Relaxed crystal structures

NaCa4Ti4TaSi5O25 (P1), relaxed in r2SCAN+U:
{"group": "P1", "cell": {"a": 5.454, "b": 5.468, "c": 32.473, "alpha": 91.42, "beta": 91.37, "gamma": 105.55}, "sites": [["Na", "1a", -0.014, -0.007, 0.0034], ["Na", "1a", 0.3952, 0.3999, 0.8008], ["Ca", "1a", 0.0584, 0.7369, 0.2939], ["Ca", "1a", 0.1997, 0.1968, 0.3937], ["Ca", "1a", 0.2687, 0.9491, 0.6896], ["Ca", "1a", 0.4578, 0.1368, 0.094], ["Ca", "1a", 0.5947, 0.5933, 0.1949], ["Ca", "1a", 0.6636, 0.3413, 0.4924], ["Ca", "1a", 0.8052, 0.8014, 0.592], ["Ca", "1a", 0.8653, 0.5461, 0.8906], ["Ti", "1a", 0.0232, 0.3602, 0.1456], ["Ti", "1a", 0.0345, 0.375, 0.6415], ["Ti", "1a", 0.2184, 0.5608, 0.0471], ["Ti", "1a", 0.2352, 0.569, 0.5422], ["Ti", "1a", 0.4296, 0.7701, 0.443], ["Ti", "1a", 0.6266, 0.9685, 0.8448], ["Ti", "1a", 0.63, 0.9646, 0.3438], ["Ti", "1a", 0.8239, 0.1654, 0.2446], ["Ta", "1a", 0.427, 0.775, 0.9471], ["Ta", "1a", 0.8367, 0.1813, 0.7446], ["Si", "1a", 0.0124, 0.988, 0.4935], ["Si", "1a", 0.0514, 0.7577, 0.7954], ["Si", "1a", 0.2126, 0.1909, 0.8933], ["Si", "1a", 0.2428, 0.9433, 0.1956], ["Si", "1a", 0.4071, 0.3836, 0.2951], ["Si", "1a", 0.4535, 0.1518, 0.5927], ["Si", "1a", 0.6168, 0.5953, 0.6911], ["Si", "1a", 0.6432, 0.3516, 0.9975], ["Si", "1a", 0.8057, 0.7819, 0.0966], ["Si", "1a", 0.8479, 0.547, 0.3942], ["O", "1a", 0.0172, 0.2123, 0.6929], ["O", "1a", 0.0176, 0.2262, 0.5253], ["O", "1a", 0.0415, 0.5195, 0.7631], ["O", "1a", 0.0613, 0.5399, 0.5928], ["O", "1a", 0.0726, 0.8281, 0.0725], ["O", "1a", 0.0906, 0.0069, 0.7663], ["O", "1a", 0.0855, 0.5529, 0.4262], ["O", "1a", 0.1675, 0.3764, 0.2636], ["O", "1a", 0.1683, 0.928, 0.9188], ["O", "1a", 0.1928, 0.1056, 0.6191], ["O", "1a", 0.1916, 0.3899, 0.0964], ["O", "1a", 0.2144, 0.4323, 0.9244], ["O", "1a", 0.236, 0.7017, 0.1648], ["O", "1a", 0.2462, 0.7328, 0.9959], ["O", "1a", 0.2727, 0.0355, 0.4673], ["O", "1a", 0.2863, 0.7696, 0.8274], ["O", "1a", 0.2894, 0.2027, 0.1694], ["O", "1a", 0.3609, 0.1243, 0.3216], ["O", "1a", 0.3798, 0.5889, 0.6593], ["O", "1a", 0.3855, 0.3059, 0.0239], ["O", "1a", 0.4019, 0.5975, 0.4937], ["O", "1a", 0.4123, 0.622, 0.3268], ["O", "1a", 0.4469, 0.9117, 0.5615], ["O", "1a", 0.4569, 0.9361, 0.3945], ["O", "1a", 0.4815, 0.2388, 0.8697], ["O", "1a", 0.4806, 0.9497, 0.2277], ["O", "1a", 0.5007, 0.4108, 0.5664], ["O", "1a", 0.5672, 0.7758, 0.0649], ["O", "1a", 0.5761, 0.3328, 0.7163], ["O", "1a", 0.5875, 0.5007, 0.4206], ["O", "1a", 0.6091, 0.8065, 0.8948], ["O", "1a", 0.6217, 0.8365, 0.7221], ["O", "1a", 0.6333, 0.1125, 0.9655], ["O", "1a", 0.6536, 0.1378, 0.7933], ["O", "1a", 0.6675, 0.431, 0.2689], ["O", "1a", 0.6817, 0.6015, 0.9687], ["O", "1a", 0.6905, 0.1579, 0.625], ["O", "1a", 0.7562, 0.5224, 0.1234], ["O", "1a", 0.7732, 0.9808, 0.462], ["O", "1a", 0.7963, 0.9927, 0.2952], ["O", "1a", 0.7931, 0.7121, 0.8216], ["O", "1a", 0.8078, 0.0205, 0.1284], ["O", "1a", 0.8413, 0.3069, 0.363], ["O", "1a", 0.8519, 0.3324, 0.196], ["O", "1a", 0.8794, 0.6445, 0.6654], ["O", "1a", 0.8786, 0.3638, 0.0294], ["O", "1a", 0.8951, 0.8063, 0.3679], ["O", "1a", 0.9663, 0.7287, 0.52], ["O", "1a", 0.9761, 0.1855, 0.8614], ["O", "1a", 0.9825, 0.8971, 0.2221]]}

Na2Ti2Si2O9 (Pbcn), relaxed in r2SCAN+U:
{"group": "Pbcn", "cell": {"a": 8.699, "b": 5.234, "c": 14.486}, "sites": [["Na", "8d", 0.0621, 0.1414, 0.1539], ["Ti", "8d", 0.1517, 0.3693, 0.8304], ["Si", "8d", 0.1579, 0.2979, 0.5271], ["O", "4c", 0, 0.5037, 0.25], ["O", "8d", 0.0078, 0.2561, 0.9272], ["O", "8d", 0.1661, 0.2983, 0.4157], ["O", "8d", 0.1815, 0.0575, 0.7763], ["O", "8d", 0.2343, 0.4371, 0.0675]]}

Ca10AlTi8NbSi10O50 (P-1), relaxed in r2SCAN+U:
{"group": "P-1", "cell": {"a": 6.577, "b": 7.038, "c": 21.973, "alpha": 86.77, "beta": 81.62, "gamma": 66.22}, "sites": [["Ca", "2i", 0.0649, 0.2334, 0.8685], ["Ca", "2i", 0.1375, 0.7537, 0.7321], ["Ca", "2i", 0.2657, 0.2494, 0.468], ["Ca", "2i", 0.3329, 0.7476, 0.3318], ["Ca", "2i", 0.4758, 0.2353, 0.0679], ["Al", "1a", 0, 0, 0], ["Ti", "2i", 0.2008, 0.001, 0.6], ["Ti", "2i", 0.2007, 0.501, 0.6002], ["Ti", "2i", 0.3978, -0.0028, 0.2002], ["Ti", "2i", 0.3977, 0.4975, 0.1993], ["Nb", "1c", 0, 0.5, 0], ["Si", "2i", 0.0666, 0.7552, 0.8727], ["Si", "2i", 0.138, 0.2511, 0.7279], ["Si", "2i", 0.2637, 0.7497, 0.4723], ["Si", "2i", 0.3341, 0.2489, 0.3275], ["Si", "2i", 0.4541, 0.7549, 0.072], ["O", "2i", 0.0139, 0.2451, 0.9729], ["O", "2i", 0.0555, 0.3831, 0.0861], ["O", "2i", 0.0566, 0.1193, 0.6849], ["O", "2i", 0.0695, 0.5919, 0.2249], ["O", "2i", 0.0958, 0.0832, 0.1735], ["O", "2i", 0.1014, 0.9098, 0.4259], ["O", "2i", 0.1268, 0.4091, 0.3742], ["O", "2i", 0.143, 0.8841, 0.9171], ["O", "2i", 0.1412, 0.6173, 0.515], ["O", "2i", 0.1875, 0.7508, 0.6285], ["O", "2i", 0.2152, 0.2504, 0.5717], ["O", "2i", 0.2595, 0.3846, 0.6854], ["O", "2i", 0.2526, 0.1164, 0.2848], ["O", "2i", 0.2744, 0.5966, 0.8259], ["O", "2i", 0.2934, 0.9131, 0.026], ["O", "2i", 0.3009, 0.0877, 0.7737], ["O", "2i", 0.3337, 0.4062, 0.9746], ["O", "2i", 0.3401, 0.616, 0.1146], ["O", "2i", 0.3444, 0.8826, 0.515], ["O", "2i", 0.3869, 0.7472, 0.2281], ["O", "2i", 0.4092, 0.2482, 0.1714], ["O", "2i", 0.4556, 0.3819, 0.2848], ["O", "2i", 0.4573, 0.1184, 0.8852], ["O", "2i", 0.4714, 0.5893, 0.4258], ["O", "2i", 0.497, 0.0886, 0.3738]]}

La4Ti5Si4O22 (C2/m), relaxed in r2SCANh:
{"group": "C2/m", "cell": {"a": 13.592, "b": 5.692, "c": 11.138, "beta": 100.7}, "sites": [["La", "4i", 0.1431, 0, 0.2585], ["La", "4i", 0.4298, 0, 0.2542], ["Ti", "2a", 0, 0, 0], ["Ti", "2b", 0, 0.5, 0], ["Ti", "2c", 0, 0, 0.5], ["Ti", "4e", 0.25, 0.25, 0], ["Si", "4i", 0.2041, 0, 0.7297], ["Si", "4i", 0.361, 0, 0.5442], ["O", "4i", 0.0909, 0, 0.6573], ["O", "4i", 0.1495, 0, 0.0212], ["O", "4i", 0.2821, 0, 0.6375], ["O", "4i", 0.311, 0, 0.4037], ["O", "4i", 0.3589, 0, 0.0256], ["O", "8j", 0.0214, 0.255, 0.1309], ["O", "8j", 0.0706, 0.2678, 0.4134], ["O", "8j", 0.2242, 0.2352, 0.8122]]}

Ba4Ti6Si4O25 (C2/m), relaxed in r2SCAN+U:
{"group": "C2/m", "cell": {"a": 10.833, "b": 16.784, "c": 5.894, "beta": 105.63}, "sites": [["Ba", "8j", 0.2012, 0.3725, 0.5975], ["Ti", "2a", 0, 0, 0], ["Ti", "2c", 0, 0, 0.5], ["Ti", "8j", 0.0181, 0.1985, 0.7568], ["Si", "4g", 0, 0.3674, 0], ["Si", "4i", 0.2769, 0, 0.8869], ["O", "2d", 0, 0.5, 0.5], ["O", "4i", 0.1932, 0, 0.0752], ["O", "4i", 0.193, 0, 0.6159], ["O", "8j", 0.0039, 0.3178, 0.7691], ["O", "8j", 0.0076, 0.0761, 0.2553], ["O", "8j", 0.1196, 0.1939, 0.0635], ["O", "8j", 0.1222, 0.2027, 0.5557], ["O", "8j", 0.1293, 0.4223, 0.0699]]}

Na2Ba2FeTi3Si4O18 (P1), relaxed in r2SCAN+U:
{"group": "P1", "cell": {"a": 5.41, "b": 7.1, "c": 10.606, "alpha": 70.2, "beta": 83.75, "gamma": 90.02}, "sites": [["Ba", "1a", 0, 0.997, 0.002], ["Na", "1a", 0.2364, 0.9802, 0.5733], ["Na", "1a", 0.7388, 0.712, 0.5724], ["Ba", "1a", 0.4732, 0.4239, 0.1453], ["Fe", "1a", 0.2317, 0.4271, 0.5782], ["Ti", "1a", 0.0341, 0.5644, 0.8617], ["Ti", "1a", 0.4384, 0.8481, 0.2858], ["Ti", "1a", 0.7332, 0.2156, 0.5713], ["Si", "1a", 0.5323, 0.2929, 0.8516], ["Si", "1a", 0.5383, 0.8581, 0.8484], ["Si", "1a", 0.9346, 0.1306, 0.2992], ["Si", "1a", 0.9408, 0.5699, 0.294], ["O", "1a", 0.0011, 0.1941, 0.6759], ["O", "1a", 0.0734, 0.6365, 0.6928], ["O", "1a", 0.1964, 0.065, 0.238], ["O", "1a", 0.201, 0.6976, 0.2233], ["O", "1a", 0.2726, 0.3498, 0.922], ["O", "1a", 0.2764, 0.7311, 0.9105], ["O", "1a", 0.3976, 0.7443, 0.455], ["O", "1a", 0.4821, 0.2958, 0.4648], ["O", "1a", 0.5203, 0.0425, 0.9133], ["O", "1a", 0.5494, 0.3738, 0.6906], ["O", "1a", 0.5731, 0.949, 0.6878], ["O", "1a", 0.7026, 0.0662, 0.2349], ["O", "1a", 0.7093, 0.6974, 0.227], ["O", "1a", 0.764, 0.3533, 0.9179], ["O", "1a", 0.7698, 0.7292, 0.9136], ["O", "1a", 0.9001, 0.0606, 0.4598], ["O", "1a", 0.9227, 0.4923, 0.4546], ["O", "1a", 0.9534, 0.3808, 0.233]]}

Ca5DyFeTi5Si6O30 (P1), relaxed in r2SCAN+U:
{"group": "P1", "cell": {"a": 5.459, "b": 7.456, "c": 14.29, "alpha": 86.83, "beta": 84.74, "gamma": 72.4}, "sites": [["Ca", "1a", 0, 0, 0], ["Ca", "1a", 0.124, 0.2185, 0.2766], ["Ca", "1a", 0.3319, 0.6689, 0.3312], ["Ca", "1a", 0.6593, 0.3433, 0.6734], ["Ca", "1a", 0.8017, 0.5426, 0.9392], ["Dy", "1a", 0.4603, 0.8836, 0.6103], ["Fe", "1a", 0.0637, 0.6062, 0.6394], ["Ti", "1a", 0.061, 0.6102, 0.1378], ["Ti", "1a", 0.3932, 0.2842, 0.4728], ["Ti", "1a", 0.3976, 0.2736, 0.9707], ["Ti", "1a", 0.7246, 0.947, 0.3045], ["Ti", "1a", 0.7364, 0.9367, 0.8048], ["Si", "1a", 0.1372, 0.2119, 0.7813], ["Si", "1a", 0.3268, 0.6713, 0.828], ["Si", "1a", 0.471, 0.8812, 0.1144], ["Si", "1a", 0.6545, 0.3369, 0.1602], ["Si", "1a", 0.7973, 0.5531, 0.4493], ["Si", "1a", 0.992, 0.9999, 0.4941], ["O", "1a", 0.0021, 0.9862, 0.3799], ["O", "1a", 0.0271, 0.7602, 0.8698], ["O", "1a", 0.0984, 0.4615, 0.4092], ["O", "1a", 0.1302, 0.2246, 0.8957], ["O", "1a", 0.1379, 0.4664, 0.0292], ["O", "1a", 0.1452, 0.7951, 0.5393], ["O", "1a", 0.1631, 0.1288, 0.5272], ["O", "1a", 0.296, 0.754, 0.0847], ["O", "1a", 0.3315, 0.4105, 0.5804], ["O", "1a", 0.3357, 0.0891, 0.0679], ["O", "1a", 0.3443, 0.6651, 0.7133], ["O", "1a", 0.3564, 0.427, 0.2033], ["O", "1a", 0.4324, 0.1153, 0.7353], ["O", "1a", 0.4554, 0.9016, 0.2284], ["O", "1a", 0.4603, 0.459, 0.8695], ["O", "1a", 0.4664, 0.1341, 0.3639], ["O", "1a", 0.4994, 0.7963, 0.8624], ["O", "1a", 0.6324, 0.4199, 0.4172], ["O", "1a", 0.6622, 0.0889, 0.9096], ["O", "1a", 0.6604, 0.7597, 0.4022], ["O", "1a", 0.6698, 0.3184, 0.046], ["O", "1a", 0.6911, 0.0811, 0.5367], ["O", "1a", 0.7678, 0.5803, 0.5629], ["O", "1a", 0.769, 0.7903, 0.0718], ["O", "1a", 0.7924, 0.8039, 0.6964], ["O", "1a", 0.7929, 0.1286, 0.206], ["O", "1a", 0.8273, 0.4648, 0.1912], ["O", "1a", 0.9661, 0.0839, 0.7484], ["O", "1a", 0.9876, 0.7512, 0.2453], ["O", "1a", 0.998, 0.4228, 0.741]]}

Sr4Ti5Si4O22 (C2/m), relaxed in r2SCAN+U:
{"group": "C2/m", "cell": {"a": 13.932, "b": 5.643, "c": 11.9, "beta": 114.27}, "sites": [["Sr", "4i", 0.2649, 0, 0.2327], ["Sr", "4i", 0.4538, 0, 0.7606], ["Ti", "2a", 0, 0, 0], ["Ti", "4h", 0, 0.2568, 0.5], ["Ti", "4i", 0.2274, 0, 0.4995], ["Si", "4i", 0.0942, 0, 0.7699], ["Si", "4i", 0.3426, 0, 0.9535], ["O", "4i", 0.0298, 0, 0.8559], ["O", "4i", 0.0951, 0, 0.5003], ["O", "4i", 0.2214, 0, 0.8449], ["O", "4i", 0.3534, 0, 0.0904], ["O", "4i", 0.4071, 0, 0.5007], ["O", "8j", 0.0636, 0.2347, 0.682], ["O", "8j", 0.1056, 0.2606, 0.0814], ["O", "8j", 0.2083, 0.2499, 0.3818]]}

NaCa8SmTi10Si10O50 (P1), relaxed in r2SCAN+U:
{"group": "P1", "cell": {"a": 5.454, "b": 7.452, "c": 24.077, "alpha": 82.06, "beta": 87.5, "gamma": 72.3}, "sites": [["Na", "1a", -0.0009, 0.002, 0.001], ["Ca", "1a", 0.1779, 0.1646, 0.1664], ["Ca", "1a", 0.1995, 0.8024, 0.5986], ["Ca", "1a", 0.3757, 0.9667, 0.7672], ["Ca", "1a", 0.3995, 0.6016, 0.1997], ["Ca", "1a", 0.575, 0.766, 0.3673], ["Ca", "1a", 0.6024, 0.4013, 0.7972], ["Ca", "1a", 0.8006, 0.2013, 0.3985], ["Ca", "1a", 0.976, 0.3661, 0.5667], ["Sm", "1a", 0.7731, 0.5677, 0.9694], ["Ti", "1a", 0.0948, 0.5868, 0.0834], ["Ti", "1a", 0.1875, 0.4838, 0.383], ["Ti", "1a", 0.2864, 0.3847, 0.6827], ["Ti", "1a", 0.3913, 0.2696, 0.9854], ["Ti", "1a", 0.4866, 0.1834, 0.2832], ["Ti", "1a", 0.5874, 0.0845, 0.5827], ["Ti", "1a", 0.6927, 0.9883, 0.8829], ["Ti", "1a", 0.7871, 0.8848, 0.1831], ["Ti", "1a", 0.8874, 0.7843, 0.4829], ["Ti", "1a", 0.9864, 0.6862, 0.7824], ["Si", "1a", 0.0841, 0.9058, 0.297], ["Si", "1a", 0.0912, 0.2664, 0.8697], ["Si", "1a", 0.2873, 0.7024, 0.896], ["Si", "1a", 0.2905, 0.0622, 0.4691], ["Si", "1a", 0.4843, 0.5066, 0.4967], ["Si", "1a", 0.4939, 0.8567, 0.0693], ["Si", "1a", 0.6855, 0.3078, 0.0981], ["Si", "1a", 0.6901, 0.6627, 0.6688], ["Si", "1a", 0.8845, 0.1065, 0.6965], ["Si", "1a", 0.8909, 0.4608, 0.2693], ["O", "1a", 0.0341, 0.89, 0.7244], ["O", "1a", 0.0401, 0.7091, 0.1465], ["O", "1a", 0.0601, 0.2308, 0.7152], ["O", "1a", 0.0758, 0.9095, 0.2289], ["O", "1a", 0.0935, 0.2752, 0.9373], ["O", "1a", 0.1138, 0.938, 0.4509], ["O", "1a", 0.1411, 0.4591, 0.0197], ["O", "1a", 0.142, 0.2786, 0.441], ["O", "1a", 0.181, 0.3787, 0.244], ["O", "1a", 0.1943, 0.5883, 0.5222], ["O", "1a", 0.2327, 0.6892, 0.325], ["O", "1a", 0.2358, 0.5054, 0.7469], ["O", "1a", 0.2603, 0.0298, 0.3156], ["O", "1a", 0.2803, 0.7063, 0.828], ["O", "1a", 0.2992, 0.0589, 0.5372], ["O", "1a", 0.3252, 0.7292, 0.0502], ["O", "1a", 0.3376, 0.2624, 0.6188], ["O", "1a", 0.3529, 0.0758, 0.0428], ["O", "1a", 0.3817, 0.1832, 0.8446], ["O", "1a", 0.3958, 0.3889, 0.1239], ["O", "1a", 0.4361, 0.3046, 0.3475], ["O", "1a", 0.441, 0.4892, 0.9261], ["O", "1a", 0.4659, 0.8268, 0.9137], ["O", "1a", 0.4756, 0.5097, 0.4287], ["O", "1a", 0.5038, 0.8537, 0.1374], ["O", "1a", 0.5129, 0.5384, 0.6509], ["O", "1a", 0.5371, 0.0599, 0.2195], ["O", "1a", 0.5425, 0.8787, 0.6405], ["O", "1a", 0.5807, 0.9805, 0.4437], ["O", "1a", 0.5943, 0.1878, 0.7221], ["O", "1a", 0.6317, 0.2903, 0.5251], ["O", "1a", 0.6359, 0.1021, 0.9475], ["O", "1a", 0.6614, 0.6304, 0.5149], ["O", "1a", 0.6685, 0.3195, 0.0298], ["O", "1a", 0.699, 0.6601, 0.7369], ["O", "1a", 0.7127, 0.337, 0.2516], ["O", "1a", 0.7408, 0.8674, 0.8178], ["O", "1a", 0.7451, 0.6767, 0.2407], ["O", "1a", 0.7813, 0.7689, 0.0428], ["O", "1a", 0.7939, 0.9869, 0.3225], ["O", "1a", 0.8287, 0.091, 0.1263], ["O", "1a", 0.8366, 0.9061, 0.547], ["O", "1a", 0.8669, 0.4286, 0.1159], ["O", "1a", 0.8755, 0.1105, 0.6284], ["O", "1a", 0.8992, 0.4584, 0.3374], ["O", "1a", 0.918, 0.1384, 0.8521], ["O", "1a", 0.9384, 0.6627, 0.4189], ["O", "1a", 0.9389, 0.4806, 0.8403], ["O", "1a", 0.9802, 0.5804, 0.6434], ["O", "1a", 0.9936, 0.7768, 0.9199]]}

NaCa4Ti4NbSi5O25 (P1), relaxed in r2SCAN+U:
{"group": "P1", "cell": {"a": 5.453, "b": 5.472, "c": 32.474, "alpha": 91.45, "beta": 91.34, "gamma": 105.57}, "sites": [["Na", "1a", -0.0136, -0.0076, 0.0036], ["Na", "1a", 0.3964, 0.4006, 0.8009], ["Ca", "1a", 0.0569, 0.7347, 0.2951], ["Ca", "1a", 0.1979, 0.1941, 0.3951], ["Ca", "1a", 0.2653, 0.9463, 0.6915], ["Ca", "1a", 0.4571, 0.1341, 0.0951], ["Ca", "1a", 0.5931, 0.5906, 0.1962], ["Ca", "1a", 0.662, 0.3395, 0.4936], ["Ca", "1a", 0.8036, 0.7998, 0.5932], ["Ca", "1a", 0.8637, 0.5436, 0.892], ["Ti", "1a", 0.0207, 0.358, 0.1472], ["Ti", "1a", 0.0337, 0.3732, 0.6426], ["Ti", "1a", 0.2184, 0.5564, 0.0488], ["Ti", "1a", 0.2332, 0.5682, 0.5435], ["Ti", "1a", 0.429, 0.7673, 0.4443], ["Ti", "1a", 0.6268, 0.9657, 0.8462], ["Ti", "1a", 0.6276, 0.9631, 0.3452], ["Ti", "1a", 0.8231, 0.1619, 0.2461], ["Nb", "1a", 0.4249, 0.7749, 0.9484], ["Nb", "1a", 0.835, 0.1826, 0.7456], ["Si", "1a", 0.0116, 0.9868, 0.4944], ["Si", "1a", 0.0525, 0.7593, 0.796], ["Si", "1a", 0.212, 0.19, 0.8941], ["Si", "1a", 0.242, 0.9413, 0.1966], ["Si", "1a", 0.4061, 0.3819, 0.296], ["Si", "1a", 0.4524, 0.1507, 0.5935], ["Si", "1a", 0.6147, 0.5943, 0.6918], ["Si", "1a", 0.6442, 0.3522, 0.9982], ["Si", "1a", 0.8056, 0.78, 0.0976], ["Si", "1a", 0.8471, 0.5453, 0.395], ["O", "1a", 0.0151, 0.2114, 0.6935], ["O", "1a", 0.017, 0.2256, 0.5259], ["O", "1a", 0.0409, 0.5223, 0.7633], ["O", "1a", 0.0606, 0.5391, 0.5934], ["O", "1a", 0.0725, 0.8257, 0.0734], ["O", "1a", 0.085, 0.5519, 0.427], ["O", "1a", 0.0927, 0.0086, 0.7671], ["O", "1a", 0.1662, 0.9268, 0.9194], ["O", "1a", 0.167, 0.3747, 0.2644], ["O", "1a", 0.192, 0.1047, 0.6199], ["O", "1a", 0.1916, 0.3878, 0.0973], ["O", "1a", 0.2146, 0.4303, 0.9254], ["O", "1a", 0.2356, 0.6998, 0.1657], ["O", "1a", 0.2493, 0.7332, 0.9967], ["O", "1a", 0.2721, 0.0339, 0.4681], ["O", "1a", 0.2884, 0.2006, 0.1704], ["O", "1a", 0.2889, 0.7697, 0.8276], ["O", "1a", 0.3598, 0.1229, 0.3225], ["O", "1a", 0.3779, 0.5892, 0.66], ["O", "1a", 0.3869, 0.3054, 0.0249], ["O", "1a", 0.4016, 0.5969, 0.4944], ["O", "1a", 0.4116, 0.6209, 0.3276], ["O", "1a", 0.4461, 0.9109, 0.5622], ["O", "1a", 0.4564, 0.9347, 0.3953], ["O", "1a", 0.4807, 0.2372, 0.8703], ["O", "1a", 0.48, 0.9481, 0.2286], ["O", "1a", 0.4993, 0.4094, 0.5671], ["O", "1a", 0.5723, 0.3316, 0.7169], ["O", "1a", 0.5669, 0.7741, 0.0659], ["O", "1a", 0.5866, 0.4989, 0.4214], ["O", "1a", 0.6083, 0.805, 0.8956], ["O", "1a", 0.6207, 0.8345, 0.7231], ["O", "1a", 0.633, 0.114, 0.9659], ["O", "1a", 0.6572, 0.1392, 0.7939], ["O", "1a", 0.6667, 0.4289, 0.2698], ["O", "1a", 0.6839, 0.6025, 0.9696], ["O", "1a", 0.6905, 0.1574, 0.6255], ["O", "1a", 0.7558, 0.5207, 0.1243], ["O", "1a", 0.7729, 0.9798, 0.4626], ["O", "1a", 0.7957, 0.9914, 0.296], ["O", "1a", 0.7952, 0.7129, 0.8225], ["O", "1a", 0.8079, 0.0189, 0.1292], ["O", "1a", 0.8409, 0.3054, 0.3638], ["O", "1a", 0.8513, 0.3306, 0.1969], ["O", "1a", 0.8773, 0.6429, 0.666], ["O", "1a", 0.8804, 0.3629, 0.03], ["O", "1a", 0.8939, 0.8043, 0.3687], ["O", "1a", 0.9652, 0.7277, 0.5208], ["O", "1a", 0.9752, 0.1858, 0.8622], ["O", "1a", 0.9816, 0.8949, 0.223]]}

NaCa9Ti9TaSi10O50 (P1), relaxed in r2SCAN+U:
{"group": "P1", "cell": {"a": 5.453, "b": 7.458, "c": 24.149, "alpha": 81.91, "beta": 87.69, "gamma": 72.43}, "sites": [["Na", "1a", -0.0086, 0.0053, 0.002], ["Ca", "1a", 0.0274, 0.6249, 0.4316], ["Ca", "1a", 0.2059, 0.7875, 0.599], ["Ca", "1a", 0.2414, 0.4083, 0.0267], ["Ca", "1a", 0.397, 0.5941, 0.2018], ["Ca", "1a", 0.4307, 0.2231, 0.6306], ["Ca", "1a", 0.6091, 0.3857, 0.798], ["Ca", "1a", 0.625, 0.0266, 0.2316], ["Ca", "1a", 0.8032, 0.1891, 0.3998], ["Ca", "1a", 0.8347, 0.8192, 0.8295], ["Ti", "1a", 0.0117, 0.3102, 0.2164], ["Ti", "1a", 0.1172, 0.206, 0.5153], ["Ti", "1a", 0.2222, 0.1011, 0.814], ["Ti", "1a", 0.3067, 0.0125, 0.1165], ["Ti", "1a", 0.4149, 0.9072, 0.4157], ["Ti", "1a", 0.5206, 0.8044, 0.7141], ["Ti", "1a", 0.7145, 0.6079, 0.3163], ["Ti", "1a", 0.8185, 0.5052, 0.6147], ["Ti", "1a", 0.9218, 0.3967, 0.9138], ["Ta", "1a", 0.6143, 0.7124, 0.014], ["Si", "1a", 0.1172, 0.5264, 0.7281], ["Si", "1a", 0.1169, 0.8858, 0.3021], ["Si", "1a", 0.3111, 0.3298, 0.3299], ["Si", "1a", 0.3257, 0.6782, 0.8988], ["Si", "1a", 0.5148, 0.1321, 0.9272], ["Si", "1a", 0.5204, 0.4834, 0.5013], ["Si", "1a", 0.7141, 0.9281, 0.5289], ["Si", "1a", 0.7173, 0.2852, 0.1026], ["Si", "1a", 0.9081, 0.73, 0.1305], ["Si", "1a", 0.9236, 0.0819, 0.7004], ["O", "1a", 0.0096, 0.2122, 0.0787], ["O", "1a", 0.0216, 0.4116, 0.3553], ["O", "1a", 0.0578, 0.5164, 0.1604], ["O", "1a", 0.0674, 0.3274, 0.5789], ["O", "1a", 0.0838, 0.8565, 0.1473], ["O", "1a", 0.1074, 0.5304, 0.6602], ["O", "1a", 0.1269, 0.8813, 0.3699], ["O", "1a", 0.1455, 0.5567, 0.8812], ["O", "1a", 0.1669, 0.0842, 0.4513], ["O", "1a", 0.181, 0.8944, 0.8703], ["O", "1a", 0.2131, 1.0007, 0.6749], ["O", "1a", 0.2271, 0.2136, 0.9528], ["O", "1a", 0.2598, 0.1284, 0.1808], ["O", "1a", 0.2642, 0.3105, 0.7565], ["O", "1a", 0.2949, 0.6505, 0.746], ["O", "1a", 0.301, 0.3332, 0.2621], ["O", "1a", 0.3425, 0.3601, 0.4831], ["O", "1a", 0.3428, 0.6687, 0.9671], ["O", "1a", 0.3613, 0.8878, 0.0517], ["O", "1a", 0.3727, 0.6999, 0.4731], ["O", "1a", 0.4069, 0.8044, 0.2767], ["O", "1a", 0.4246, 0.0096, 0.5543], ["O", "1a", 0.4589, 0.1136, 0.3581], ["O", "1a", 0.4717, 0.9276, 0.7775], ["O", "1a", 0.4884, 0.4538, 0.348], ["O", "1a", 0.5091, 0.1294, 0.8596], ["O", "1a", 0.5302, 0.4793, 0.5692], ["O", "1a", 0.5422, 0.1589, 0.0854], ["O", "1a", 0.566, 0.4984, 0.0715], ["O", "1a", 0.5704, 0.6831, 0.6502], ["O", "1a", 0.6157, 0.5992, 0.8736], ["O", "1a", 0.6178, 0.8109, 0.1553], ["O", "1a", 0.6556, 0.9144, 0.9561], ["O", "1a", 0.6647, 0.7295, 0.3797], ["O", "1a", 0.6864, 0.2582, 0.9454], ["O", "1a", 0.704, 0.9324, 0.461], ["O", "1a", 0.721, 0.288, 0.1703], ["O", "1a", 0.7464, 0.9583, 0.6819], ["O", "1a", 0.7631, 0.4849, 0.2526], ["O", "1a", 0.7754, 0.2985, 0.6723], ["O", "1a", 0.8098, 0.4019, 0.4759], ["O", "1a", 0.8274, 0.6084, 0.7533], ["O", "1a", 0.8623, 0.7115, 0.5569], ["O", "1a", 0.8737, 0.5277, 0.9779], ["O", "1a", 0.8918, 0.0516, 0.5471], ["O", "1a", 0.8983, 0.7246, 0.0629], ["O", "1a", 0.9334, 0.0777, 0.7682], ["O", "1a", 0.9407, 0.7613, 0.2836], ["O", "1a", 0.968, 0.1018, 0.2738], ["O", "1a", 0.972, 0.2794, 0.8501]]}
